Relaxed surfaces of CdSr3Bi8O24 (P-31m)

Miller indices refer to the conventional cell with roughly a = 5.6 Å, c = 20.7 Å. A slab's termination, or an adsorbate's site, needn't be the most stable one. Unless it was free, the lattice is the bulk crystal's, which may come from another functional.

A (0001) slab (32 Bi, 4 Cd, 96 O and 12 Sr atoms), relaxed in r2SCAN+rVV10 with the first 74 atoms held:
144
Lattice="5.5542 0 0 0 9.6201 0 0 0 56.6409" pbc="T T F"
Sr 0 0 18.01
Sr 2.777 4.81 18.01
O 2.058 0 19.501
O 4.525 1.783 19.501
O 1.748 3.027 19.501
O 4.835 4.81 19.501
O 1.748 6.593 19.501
O 4.525 7.837 19.501
Bi 2.777 1.603 20.666
Bi 0 3.207 20.666
Bi 0 6.413 20.666
Bi 2.777 8.017 20.666
O 3.499 0 21.829
O 1.027 1.78 21.829
O 3.805 3.03 21.829
O 0.722 4.81 21.829
O 3.805 6.59 21.829
O 1.027 7.84 21.829
Sr 0 0 23.324
Sr 2.777 4.81 23.324
O 2.082 0 24.791
O 4.513 1.803 24.791
O 1.736 3.007 24.791
O 4.859 4.81 24.791
O 1.736 6.613 24.791
O 4.513 7.817 24.791
Bi 2.777 1.603 25.962
Bi 0 3.207 25.962
Bi 0 6.413 25.962
Bi 2.777 8.017 25.962
O 3.596 0 27.077
O 0.979 1.696 27.077
O 3.756 3.114 27.077
O 0.819 4.81 27.077
O 3.756 6.506 27.077
O 0.979 7.924 27.077
Cd 0 0 28.32
Cd 2.777 4.81 28.32
O 1.958 0 29.564
O 4.575 1.696 29.564
O 1.798 3.114 29.564
O 4.735 4.81 29.564
O 1.798 6.506 29.564
O 4.575 7.924 29.564
Bi 2.777 1.603 30.679
Bi 0 3.207 30.679
Bi 0 6.413 30.679
Bi 2.777 8.017 30.679
O 3.472 0 31.85
O 1.041 1.803 31.85
O 3.818 3.007 31.85
O 0.695 4.81 31.85
O 3.818 6.613 31.85
O 1.041 7.817 31.85
Sr 0 0 33.317
Sr 2.777 4.81 33.317
O 2.055 0 34.812
O 4.527 1.78 34.812
O 1.75 3.03 34.812
O 4.832 4.81 34.812
O 1.75 6.59 34.812
O 4.527 7.84 34.812
Bi 2.777 1.603 35.975
Bi 0 3.207 35.975
Bi 0 6.413 35.975
Bi 2.777 8.017 35.975
O 3.496 0 37.14
O 1.029 1.783 37.14
O 3.806 3.027 37.14
O 0.719 4.81 37.14
O 3.806 6.593 37.14
O 1.029 7.837 37.14
Sr 0 0 38.631
Sr 2.777 4.81 38.631
Cd 0.018 0 8.637
O 2.129 0 8.786
O 4.503 1.814 8.813
O 1.707 2.968 8.846
O 1.707 6.652 8.846
O 4.503 7.806 8.813
O 4.8 4.81 8.922
Bi 2.763 1.645 10.009
Bi 0.014 3.245 10.014
Bi 0.014 6.375 10.014
Bi 2.763 7.975 10.009
O 3.584 0 11.056
O 0.964 1.672 11.121
O 0.964 7.948 11.121
O 3.827 2.994 11.209
O 3.827 6.626 11.209
O 0.741 4.81 11.251
Sr 5.519 0 12.717
Sr 2.813 4.81 12.678
O 2.075 0 14.168
O 4.523 1.792 14.189
O 1.746 3.029 14.183
O 4.829 4.81 14.203
O 1.746 6.591 14.183
O 4.523 7.828 14.189
Bi 2.776 1.605 15.349
Bi 2.776 8.015 15.349
Bi 0.002 3.208 15.357
Bi 0.002 6.412 15.357
O 3.494 0 16.511
O 1.027 1.776 16.514
O 3.807 3.024 16.521
O 0.724 4.81 16.524
O 3.807 6.596 16.521
O 1.027 7.845 16.514
O 2.053 0 40.117
O 4.525 1.786 40.12
O 1.75 3.034 40.127
O 4.837 4.81 40.13
O 1.75 6.586 40.127
O 4.525 7.834 40.12
Bi 2.775 1.602 41.284
Bi 0.001 3.205 41.292
Bi 0.001 6.415 41.292
Bi 2.775 8.018 41.284
O 3.502 0 42.438
O 1.031 1.781 42.458
O 3.808 3.018 42.452
O 0.703 4.81 42.473
O 3.808 6.602 42.452
O 1.031 7.839 42.458
Sr 2.812 4.81 43.924
Sr 5.519 0 43.963
O 2.036 0 45.39
O 4.504 1.816 45.432
O 4.504 7.804 45.432
O 1.813 3.138 45.52
O 1.813 6.482 45.52
O 4.747 4.81 45.584
Bi 2.763 1.565 46.627
Bi 0.014 3.165 46.632
Bi 0.014 6.455 46.632
Bi 2.763 8.055 46.627
O 3.531 0 47.719
O 1.07 1.842 47.795
O 3.828 2.996 47.828
O 3.828 6.624 47.828
O 1.07 7.778 47.795
O 0.648 4.81 47.855
Cd 2.759 4.81 48.004
